Relaxed surfaces of Gd (P63/mmc)

Miller indices refer to the conventional cell with roughly a = 3.6 Å, c = 5.8 Å. A slab's termination, or an adsorbate's site, needn't be the most stable one. Unless it was free, the lattice is the bulk crystal's, which may come from another functional.

A (0001) slab (Gd4, net moment 33 μB), relaxed in r2SCAN:
4
Lattice="3.6393 0 0 -1.8197 3.1518 0 0 0 24.2421" pbc="T T F"
Gd 1.82 1.051 7.757
Gd 0 2.101 10.613
Gd 1.82 1.051 13.629
Gd 0 2.101 16.485

A (0001) slab with H added as an adsorbate (Gd12H, net moment 98.5 μB), relaxed in r2SCAN with the first 6 atoms held:
13
Lattice="0 6.3035 0 -5.459 3.1518 0 0 0 24.2421" pbc="T T F"
Gd -1.82 1.051 6.507
Gd -3.639 4.202 6.507
Gd 0 4.202 6.507
Gd -3.639 2.101 9.363
Gd 0 2.101 9.363
Gd -1.82 5.253 9.363
Gd -1.827 1.055 12.389
Gd -3.632 4.206 12.389
Gd 0 4.194 12.389
Gd 0 2.048 15.267
Gd -3.685 2.128 15.267
Gd -1.774 5.279 15.267
H 0 0 16.246

A (0001) slab with H added as an adsorbate (Gd12H, net moment 98.7 μB), relaxed in r2SCAN with the first 6 atoms held:
13
Lattice="0 6.3035 0 -5.459 3.1518 0 0 0 24.2421" pbc="T T F"
Gd -1.82 1.051 6.507
Gd -3.639 4.202 6.507
Gd 0 4.202 6.507
Gd -3.639 2.101 9.363
Gd 0 2.101 9.363
Gd -1.82 5.253 9.363
Gd -1.819 1.058 12.416
Gd -3.64 4.209 12.416
Gd 0 4.209 12.351
Gd 0 2.176 15.28
Gd -1.766 5.237 15.281
Gd -3.693 8.389 15.281
H 0 4.215 16.268

A (0001) slab with N added as an adsorbate (Gd12N, net moment 97.7 μB), relaxed in r2SCAN with the first 6 atoms held:
13
Lattice="0 6.3035 0 -5.459 3.1518 0 0 0 24.2421" pbc="T T F"
Gd -1.82 1.051 6.507
Gd -3.639 4.202 6.507
Gd 0 4.202 6.507
Gd -3.639 2.101 9.363
Gd 0 2.101 9.363
Gd -1.82 5.253 9.363
Gd -3.639 4.198 12.334
Gd -1.82 7.35 12.334
Gd 0 4.198 12.569
N 0 4.193 15.14
Gd -3.606 2.113 15.299
Gd 0 2.053 15.298
Gd -1.853 5.265 15.299
